Relaxed structures: Mo2N3

One point defect at a time was put into Mo2N3: Mo vacancy (site 1 of 3); N interstitial; C interstitial. The perfect cell has 30 atoms. Its lattice was held, and the atoms relaxed.

A neutral Mo vacancy (site 1 of 3) in Mo2N3 (Cm), 30-atom cell, relaxed in r2SCAN:
29
Lattice="-0.8147 -4.2939 -5.041 -0.8147 4.2939 -5.041 6.6703 0 -5.0436" pbc="T T T"
Mo 3.54 0 -12.99
N 2.52 -1.388 -11.373
N 4.955 0 -11.434
N 2.52 1.388 -11.373
Mo 5.818 -1.444 -10.199
Mo 5.818 1.444 -10.199
Mo 3.377 0 -10.101
N 5.131 0 -8.97
N 4.992 -2.855 -8.934
N 2.49 -1.421 -8.885
N 0.156 0 -8.894
N 2.49 1.421 -8.885
N 4.992 2.855 -8.934
Mo 1.644 0 -7.782
N 0.855 -1.356 -6.36
N 5.752 -1.439 -6.437
N 0.855 1.356 -6.36
N 5.752 1.439 -6.437
N 3.287 0 -6.312
Mo 1.662 -2.86 -5.167
Mo 4.129 -1.489 -5.154
Mo 4.129 1.489 -5.154
Mo 1.662 2.86 -5.167
Mo 1.659 0 -5.005
N 0.769 -1.425 -3.893
N 0.769 1.425 -3.893
N 3.441 0 -3.847
Mo -0.082 0 -2.184
N 1.612 0 -1.33

A neutral Mo vacancy (site 1 of 3) in Mo2N3 (Cm), 30-atom cell, relaxed in PBEsol:
29
Lattice="-0.8127 -4.2725 -5.0101 -0.8127 4.2725 -5.0101 6.6364 0 -5.0098" pbc="T T T"
Mo 3.487 0 -12.884
N 4.931 0 -11.363
N 2.508 -1.374 -11.314
N 2.508 1.374 -11.314
Mo 5.788 -1.447 -10.131
Mo 5.788 1.447 -10.131
Mo 3.359 0 -10.035
N 4.966 -2.835 -8.874
N 5.101 0 -8.9
N 4.966 2.835 -8.874
N 2.483 -1.426 -8.828
N 0.131 0 -8.849
N 2.483 1.426 -8.828
Mo 1.647 0 -7.734
N 5.722 -1.439 -6.399
N 5.722 1.439 -6.399
N 0.851 -1.352 -6.319
N 3.262 0 -6.288
N 0.851 1.352 -6.319
Mo 1.647 -2.848 -5.125
Mo 4.116 -1.472 -5.122
Mo 4.116 1.472 -5.122
Mo 1.647 2.848 -5.125
Mo 1.651 0 -4.972
N 0.762 -1.414 -3.847
N 3.394 0 -3.826
N 0.762 1.414 -3.847
Mo -0.068 0 -2.212
N 1.619 0 -1.325

A neutral N interstitial in Mo2N3 (Cm), 30-atom cell, spin-polarized, relaxed in r2SCAN:
31
Lattice="-0.8147 -4.2939 -5.041 -0.8147 4.2939 -5.041 6.6703 0 -5.0436" pbc="T T T"
Mo 5.004 0.015 -15.051
Mo 3.31 0.015 -12.741
N 4.895 -0.617 -11.601
N 4.895 0.647 -11.602
N 2.442 -1.345 -11.361
Mo 3.339 0.015 -10.071
N 5.093 0.015 -8.965
N 4.876 -2.843 -8.884
N 4.876 2.874 -8.884
N 2.484 -1.415 -8.843
N 0.042 0.015 -8.816
N 2.484 1.445 -8.843
Mo 1.687 0.015 -7.726
N 3.249 0.015 -6.358
N 3.257 -2.919 -6.32
N 0.865 -1.369 -6.307
N 5.83 -1.281 -6.311
N 5.83 1.312 -6.311
N 0.865 1.399 -6.307
Mo 1.642 -2.833 -5.081
Mo -0.801 -1.521 -5.084
Mo 4.113 -1.431 -5.146
Mo 4.113 1.461 -5.146
Mo -0.801 1.552 -5.084
Mo 1.642 2.864 -5.081
Mo 1.667 0.015 -5.01
N 3.355 0.015 -3.858
N 0.819 -1.42 -3.788
N 0.819 1.451 -3.788
Mo 0.031 0.015 -2.631
N 1.562 0.015 -1.265

A neutral N interstitial in Mo2N3 (Cm), 30-atom cell, spin-polarized, relaxed in PBEsol:
31
Lattice="-0.8127 -4.2725 -5.0101 -0.8127 4.2725 -5.0101 6.6364 0 -5.0098" pbc="T T T"
Mo 4.975 0.015 -14.961
Mo 3.289 0.015 -12.666
N 4.867 -0.621 -11.53
N 4.865 0.651 -11.529
N 2.427 -1.342 -11.296
Mo 3.322 0.016 -10.011
N 5.05 0.015 -8.888
N 4.861 -2.821 -8.825
N 2.476 -1.417 -8.788
N 0.022 0.015 -8.761
N 2.475 1.447 -8.788
N 4.861 2.851 -8.826
Mo 1.672 0.015 -7.678
N 3.24 -2.9 -6.286
N 0.859 -1.363 -6.27
N 5.8 -1.28 -6.278
N 3.234 0.015 -6.319
N 5.8 1.31 -6.278
N 0.859 1.394 -6.27
Mo 4.092 -1.424 -5.11
Mo 4.092 1.454 -5.11
Mo 1.632 -2.823 -5.047
Mo -0.802 -1.512 -5.043
Mo 1.655 0.015 -4.975
Mo -0.802 1.543 -5.043
Mo 1.632 2.853 -5.047
N 0.825 -1.425 -3.751
N 3.326 0.015 -3.827
N 0.825 1.455 -3.751
Mo 0.016 0.015 -2.636
N 1.556 0.015 -1.267

A neutral C interstitial in Mo2N3 (Cm), 30-atom cell, spin-polarized, relaxed in r2SCAN:
31
Lattice="-0.8147 -4.2939 -5.041 -0.8147 4.2939 -5.041 6.6703 0 -5.0436" pbc="T T T"
Mo 3.334 0.03 -12.756
N 5.403 0.03 -11.811
N 2.507 -1.317 -11.391
N 2.507 1.377 -11.391
Mo 3.299 0.03 -10.09
N 5.011 0.03 -9.017
N 4.945 -2.833 -8.921
N 2.483 -1.41 -8.871
N -0.165 0.03 -8.895
N 2.483 1.469 -8.871
N 4.945 2.893 -8.921
Mo 1.795 0.03 -7.659
C -0.256 0.03 -7.598
N 5.799 -1.357 -6.409
N 5.799 1.417 -6.409
N 0.942 -1.408 -6.308
N 3.245 0.03 -6.346
N 0.942 1.467 -6.308
Mo -0.809 -1.436 -5.181
Mo -0.809 1.496 -5.181
Mo 1.638 -2.824 -5.111
Mo 4.137 -1.441 -5.142
Mo 6.565 0.03 -5.125
Mo 4.137 1.501 -5.142
Mo 1.638 2.883 -5.111
Mo 1.691 0.03 -4.98
N 3.38 0.03 -3.857
N 0.783 -1.41 -3.809
N 0.783 1.47 -3.809
Mo -0.083 0.03 -2.759
N 1.55 0.03 -1.3

A neutral C interstitial in Mo2N3 (Cm), 30-atom cell, spin-polarized, relaxed in PBEsol:
31
Lattice="-0.8127 -4.2725 -5.0101 -0.8127 4.2725 -5.0101 6.6364 0 -5.0098" pbc="T T T"
Mo 3.301 0.03 -12.697
N 5.357 0.03 -11.717
N 2.497 -1.31 -11.327
N 2.497 1.37 -11.327
Mo 3.283 0.03 -10.017
N 4.928 -2.808 -8.857
N 4.974 0.03 -8.945
N 4.928 2.868 -8.857
N 2.477 -1.42 -8.814
N -0.169 0.03 -8.841
N 2.477 1.48 -8.814
Mo 1.777 0.03 -7.626
C -0.259 0.03 -7.537
N 5.769 -1.354 -6.372
N 5.769 1.413 -6.372
N 0.929 -1.398 -6.279
N 3.231 0.03 -6.309
N 0.929 1.458 -6.279
Mo 1.63 -2.812 -5.077
Mo -0.81 -1.427 -5.141
Mo 4.114 -1.433 -5.108
Mo 6.533 0.03 -5.089
Mo -0.81 1.486 -5.141
Mo 4.114 1.492 -5.108
Mo 1.63 2.872 -5.077
Mo 1.676 0.03 -4.952
N 0.785 -1.417 -3.787
N 3.344 0.03 -3.827
N 0.785 1.476 -3.787
Mo -0.079 0.03 -2.741
N 1.549 0.03 -1.298
